Relaxed structures: Fm-3m DyH2(111) on F-43m GaSb(110)

12 cells of DyH2(111) on 5 of GaSb(110), with [01-1] along [1-11]; the film is strained by −1.5% and −3.5% in the plane and +1.0% along its normal. The learned potential PET-MAD placed the film on the substrate, for up to three pairs of terminations. DFT then relaxed up to 6 Å on each side of the interface, with the rest of the substrate held and the rest of the film rigid, and the same atoms of each slab alone.

The interface (48 Dy, 55 Ga, 96 H and 55 Sb atoms), relaxed in r2SCAN+rVV10:
254
Lattice="-8.6404 6.1097 0 -4.3202 -12.2194 0 0 0 48" pbc="T T F"
Sb -6.486 -10.483 6.74
Sb -10.806 -4.374 6.74
Sb -6.486 -4.373 6.74
Sb -2.166 -4.373 6.74
Sb -6.486 1.736 6.74
Ga -4.328 -11.761 7.52
Ga -8.648 -5.651 7.52
Ga -4.328 -5.651 7.52
Ga -8.648 0.458 7.52
Ga -4.328 0.458 7.52
Ga -6.476 -9.193 9.078
Ga -10.796 -3.083 9.078
Ga -6.476 -3.083 9.078
Ga -2.156 -3.083 9.078
Ga -6.476 3.026 9.078
Sb -8.638 -7.652 9.206
Sb -4.317 -7.652 9.206
Sb -8.638 -1.542 9.206
Sb -4.317 -1.542 9.206
Sb -8.637 4.568 9.206
Ga -4.317 -12.205 11.349
Sb -6.477 -10.667 11.313
Ga -8.638 -6.095 11.349
Ga -4.317 -6.095 11.349
Sb -10.797 -4.557 11.313
Sb -6.477 -4.557 11.313
Sb -2.157 -4.557 11.313
Ga -8.638 0.015 11.349
Ga -4.317 0.015 11.349
Sb -6.477 1.552 11.313
Ga -6.48 -9.165 13.494
Sb -8.64 -7.637 13.494
Sb -4.32 -7.637 13.494
Ga -10.801 -3.055 13.494
Ga -6.48 -3.055 13.494
Ga -2.16 -3.055 13.494
Sb -8.64 -1.527 13.494
Sb -4.32 -1.527 13.494
Ga -6.48 3.055 13.494
Sb -8.64 4.582 13.494
Ga -8.64 -6.11 15.655
Ga -4.32 -6.11 15.655
Sb -10.801 -4.582 15.655
Sb -6.48 -4.582 15.655
Sb -2.16 -4.582 15.655
Ga -8.64 0 15.655
Ga -4.32 0 15.655
Ga 0 0 15.655
Sb -6.48 1.527 15.655
Sb -2.16 1.527 15.655
Ga -6.48 -9.165 17.815
Sb -8.64 -7.637 17.815
Sb -4.32 -7.637 17.815
Ga -10.801 -3.055 17.815
Ga -6.48 -3.055 17.815
Ga -2.16 -3.055 17.815
Sb -8.64 -1.527 17.815
Sb -4.32 -1.527 17.815
Ga -6.48 3.055 17.815
Sb -8.64 4.582 17.815
Ga -8.64 -6.11 19.975
Ga -4.32 -6.11 19.975
Sb -10.801 -4.582 19.975
Sb -6.48 -4.582 19.975
Sb -2.16 -4.582 19.975
Ga -8.64 0 19.975
Ga -4.32 0 19.975
Ga 0 0 19.975
Sb -6.48 1.527 19.975
Sb -2.16 1.527 19.975
Ga -6.48 -9.165 22.135
Sb -8.64 -7.637 22.135
Sb -4.32 -7.637 22.135
Ga -10.801 -3.055 22.135
Ga -6.48 -3.055 22.135
Ga -2.16 -3.055 22.135
Sb -8.64 -1.527 22.135
Sb -4.32 -1.527 22.135
Ga -6.48 3.055 22.135
Sb -8.64 4.582 22.135
Sb -6.467 -4.679 24.206
Ga -8.621 0.1 24.235
Sb -6.503 -10.617 24.331
Ga -4.29 -6.129 24.281
Sb -10.85 -4.633 24.265
Sb -2.174 -4.549 24.325
Ga -4.277 0.015 24.303
Ga -0.077 0.013 24.285
Sb -6.426 1.589 24.342
Ga -8.669 -6.161 24.372
Ga -6.373 -2.981 26.156
Sb -8.648 -1.685 26.152
Ga -10.911 -3.029 26.337
Ga -6.528 -9.092 26.524
Sb -4.377 -7.546 26.505
Sb -4.252 -1.476 26.499
Ga -6.51 3.163 26.51
Sb -8.698 4.613 26.46
Ga -2.137 -3.165 26.609
Sb -8.646 -7.479 26.715
Ga -8.282 -0.842 28.536
Sb -6.825 1.468 28.501
Sb -1.91 -5.07 28.603
Sb -10.857 -4.336 28.616
Sb -6.274 -4.03 28.569
Sb -2.239 1.508 28.683
Ga -4.507 -6.187 28.804
Ga -8.44 -5.661 28.781
Ga -4.546 -0.075 28.763
Ga -8.654 5.826 28.786
H -3.671 -2.122 30.503
H -6.147 3.569 30.541
H -4.428 -9.198 30.61
H -7.313 -7.235 30.622
H -9.84 -1.539 30.727
Dy -8.975 -3.448 31.015
Dy -5.759 -1.916 31.054
H -6.571 -0.023 31.067
Dy -8.634 0.189 31.14
Dy -8.23 3.696 31.124
Dy -3.242 -7.512 31.163
Dy -9.338 -6.996 31.237
Dy -6.169 -5.54 31.23
Dy -12.279 -4.956 31.249
Dy -2.909 -3.963 31.236
Dy -2.532 -0.393 31.159
Dy -5.335 1.64 31.157
Dy -6.425 -9.019 31.292
H -10.187 -5.094 31.636
H -6.976 -3.596 31.607
H -9.462 2.053 31.596
H -4.083 -5.666 31.852
H -1.765 -2.257 31.916
H -0.476 -0.584 31.902
H -3.318 1.479 31.854
H -5.59 -10.861 32.043
H -8.539 -8.821 31.998
H -5.296 -7.394 32.047
H -11.374 -6.922 31.984
H -8.13 -5.372 32.041
H -4.925 -3.72 31.97
H -11.044 -3.214 31.99
H -7.883 -1.704 31.955
H -4.552 -0.336 32.005
H -10.628 0.233 32.019
H -7.324 1.878 31.998
H -9 -3.442 33.328
H -5.786 -1.911 33.33
H -8.289 3.674 33.343
H -3.227 -7.494 33.389
H -9.36 -6.974 33.43
H -6.099 -5.449 33.434
H -12.205 -4.986 33.449
H -2.845 -3.962 33.427
H -2.509 -0.373 33.38
H -8.62 0.145 33.402
H -5.379 1.634 33.408
H -6.488 -9.054 33.463
Dy -11.048 -3.259 34.242
Dy -7.812 -1.747 34.236
Dy -4.564 -0.27 34.241
Dy -7.415 1.829 34.249
Dy -5.631 -10.902 34.278
Dy -8.531 -8.859 34.265
Dy -5.289 -7.376 34.262
Dy -11.401 -6.879 34.269
Dy -8.155 -5.326 34.265
Dy -4.91 -3.752 34.255
Dy -1.69 -2.255 34.255
Dy -10.672 0.273 34.279
H -4.443 -9.239 35.009
H -7.332 -7.188 35.011
H -4.096 -5.657 34.983
H -10.22 -5.16 34.974
H -6.968 -3.627 34.977
H -3.713 -2.106 35.005
H -9.846 -1.599 34.987
H -0.494 -0.578 34.99
H -6.61 -0.067 34.974
H -3.379 1.45 34.98
H -9.486 1.978 34.974
H -6.247 3.489 35.011
H -5.645 -10.925 36.442
H -8.525 -8.888 36.442
H -5.285 -7.361 36.442
H -11.406 -6.852 36.442
H -8.165 -5.324 36.442
H -4.925 -3.797 36.442
H -11.046 -3.288 36.442
H -1.685 -2.269 36.442
H -7.805 -1.76 36.442
H -4.565 -0.233 36.442
H -10.686 0.276 36.442
H -7.445 1.804 36.442
Dy -4.453 -9.239 37.225
Dy -7.333 -7.202 37.225
Dy -4.093 -5.675 37.225
Dy -10.213 -5.166 37.225
Dy -6.973 -3.638 37.225
Dy -3.733 -2.111 37.225
Dy -9.853 -1.602 37.225
Dy -0.493 -0.583 37.225
Dy -6.613 -0.074 37.225
Dy -3.373 1.453 37.225
Dy -9.493 1.962 37.225
Dy -6.253 3.49 37.225
H -6.501 -9.081 38.037
H -3.26 -7.554 38.037
H -9.381 -7.044 38.037
H -6.141 -5.517 38.037
H -12.261 -5.008 38.037
H -2.9 -3.99 38.037
H -9.021 -3.48 38.037
H -5.781 -1.953 38.037
H -2.54 -0.425 38.037
H -8.661 0.084 38.037
H -5.421 1.611 38.037
H -8.301 3.648 38.037
H -4.458 -9.243 39.497
H -7.338 -7.207 39.497
H -4.098 -5.68 39.497
H -10.218 -5.17 39.497
H -6.978 -3.643 39.497
H -3.738 -2.116 39.497
H -9.858 -1.606 39.497
H -0.498 -0.588 39.497
H -6.618 -0.079 39.497
H -3.378 1.449 39.497
H -9.498 1.958 39.497
H -6.258 3.485 39.497
Dy -6.509 -9.086 40.228
Dy -3.269 -7.559 40.228
Dy -9.389 -7.049 40.228
Dy -6.149 -5.522 40.228
Dy -12.269 -5.013 40.228
Dy -2.909 -3.995 40.228
Dy -9.029 -3.485 40.228
Dy -5.789 -1.958 40.228
Dy -2.549 -0.43 40.228
Dy -8.669 0.079 40.228
Dy -5.429 1.606 40.228
Dy -8.309 3.643 40.228
H -5.673 -10.966 41.195
H -8.553 -8.929 41.195
H -5.313 -7.402 41.195
H -11.433 -6.893 41.195
H -8.193 -5.365 41.195
H -4.953 -3.838 41.195
H -11.073 -3.329 41.195
H -1.713 -2.311 41.195
H -7.833 -1.801 41.195
H -4.593 -0.274 41.195
H -10.713 0.235 41.195
H -7.473 1.763 41.195

The strained slab of Fm-3m DyH2(111) alone (48 Dy and 96 H atoms), relaxed in r2SCAN+rVV10:
144
Lattice="-8.6404 6.1097 0 -4.3202 -12.2194 0 0 0 24" pbc="T T F"
H -4.418 -9.173 6.597
H -7.298 -7.136 6.597
H -4.058 -5.609 6.597
H -10.179 -5.1 6.597
H -6.938 -3.572 6.597
H -3.698 -2.045 6.597
H -9.818 -1.536 6.597
H -0.458 -0.517 6.597
H -6.578 -0.008 6.597
H -3.338 1.519 6.597
H -9.458 2.028 6.597
H -6.218 3.556 6.597
Dy -6.464 -9.011 7.578
Dy -3.224 -7.484 7.578
Dy -9.344 -6.975 7.578
Dy -6.104 -5.447 7.578
Dy -12.224 -4.938 7.578
Dy -2.864 -3.92 7.578
Dy -8.984 -3.411 7.578
Dy -5.744 -1.883 7.578
Dy -2.504 -0.356 7.578
Dy -8.624 0.153 7.578
Dy -5.384 1.681 7.578
Dy -8.264 3.717 7.578
H -5.635 -10.893 8.254
H -8.515 -8.856 8.254
H -5.275 -7.329 8.254
H -11.395 -6.82 8.254
H -8.155 -5.292 8.254
H -4.915 -3.765 8.254
H -11.035 -3.256 8.254
H -1.675 -2.237 8.254
H -7.795 -1.728 8.254
H -4.555 -0.201 8.254
H -10.675 0.308 8.254
H -7.435 1.836 8.254
H -6.474 -9.023 9.719
H -3.234 -7.495 9.719
H -9.354 -6.986 9.719
H -6.114 -5.459 9.719
H -12.234 -4.949 9.719
H -2.874 -3.931 9.719
H -8.994 -3.422 9.719
H -5.754 -1.895 9.719
H -2.514 -0.367 9.719
H -8.634 0.142 9.719
H -5.394 1.669 9.719
H -8.274 3.706 9.719
Dy -5.643 -10.902 10.511
Dy -8.524 -8.865 10.511
Dy -5.283 -7.338 10.511
Dy -11.404 -6.828 10.511
Dy -8.164 -5.301 10.511
Dy -4.923 -3.773 10.511
Dy -11.044 -3.264 10.511
Dy -1.683 -2.246 10.511
Dy -7.803 -1.737 10.511
Dy -4.563 -0.21 10.511
Dy -10.684 0.3 10.511
Dy -7.444 1.827 10.511
H -4.451 -9.214 11.302
H -7.331 -7.178 11.302
H -4.091 -5.65 11.302
H -10.211 -5.141 11.302
H -6.971 -3.614 11.302
H -3.731 -2.086 11.302
H -9.851 -1.577 11.302
H -0.49 -0.559 11.302
H -6.611 -0.05 11.302
H -3.371 1.478 11.302
H -9.491 1.987 11.302
H -6.251 3.514 11.302
H -5.649 -10.91 12.727
H -8.529 -8.873 12.727
H -5.289 -7.346 12.727
H -11.409 -6.836 12.727
H -8.169 -5.309 12.727
H -4.929 -3.782 12.727
H -11.05 -3.272 12.727
H -1.689 -2.254 12.727
H -7.809 -1.745 12.727
H -4.569 -0.217 12.727
H -10.69 0.292 12.727
H -7.449 1.819 12.727
Dy -4.457 -9.224 13.51
Dy -7.337 -7.187 13.51
Dy -4.097 -5.66 13.51
Dy -10.217 -5.15 13.51
Dy -6.977 -3.623 13.51
Dy -3.737 -2.096 13.51
Dy -9.857 -1.586 13.51
Dy -0.497 -0.568 13.51
Dy -6.617 -0.059 13.51
Dy -3.377 1.469 13.51
Dy -9.497 1.978 13.51
Dy -6.257 3.505 13.51
H -6.505 -9.066 14.322
H -3.264 -7.538 14.322
H -9.385 -7.029 14.322
H -6.145 -5.502 14.322
H -12.265 -4.992 14.322
H -2.904 -3.974 14.322
H -9.025 -3.465 14.322
H -5.785 -1.938 14.322
H -2.544 -0.41 14.322
H -8.665 0.099 14.322
H -5.425 1.627 14.322
H -8.305 3.663 14.322
H -4.462 -9.228 15.782
H -7.342 -7.192 15.782
H -4.102 -5.664 15.782
H -10.222 -5.155 15.782
H -6.982 -3.628 15.782
H -3.742 -2.1 15.782
H -9.862 -1.591 15.782
H -0.502 -0.573 15.782
H -6.622 -0.064 15.782
H -3.382 1.464 15.782
H -9.502 1.973 15.782
H -6.262 3.501 15.782
Dy -6.513 -9.07 16.513
Dy -3.273 -7.543 16.513
Dy -9.393 -7.034 16.513
Dy -6.153 -5.507 16.513
Dy -12.273 -4.997 16.513
Dy -2.913 -3.979 16.513
Dy -9.033 -3.47 16.513
Dy -5.793 -1.943 16.513
Dy -2.553 -0.415 16.513
Dy -8.673 0.094 16.513
Dy -5.433 1.621 16.513
Dy -8.313 3.658 16.513
H -5.677 -10.95 17.48
H -8.557 -8.914 17.48
H -5.317 -7.387 17.48
H -11.437 -6.877 17.48
H -2.077 -5.859 17.48
H -8.197 -5.35 17.48
H -4.957 -3.822 17.48
H -11.077 -3.313 17.48
H -1.717 -2.295 17.48
H -7.837 -1.786 17.48
H -4.597 -0.259 17.48
H -7.477 1.778 17.48
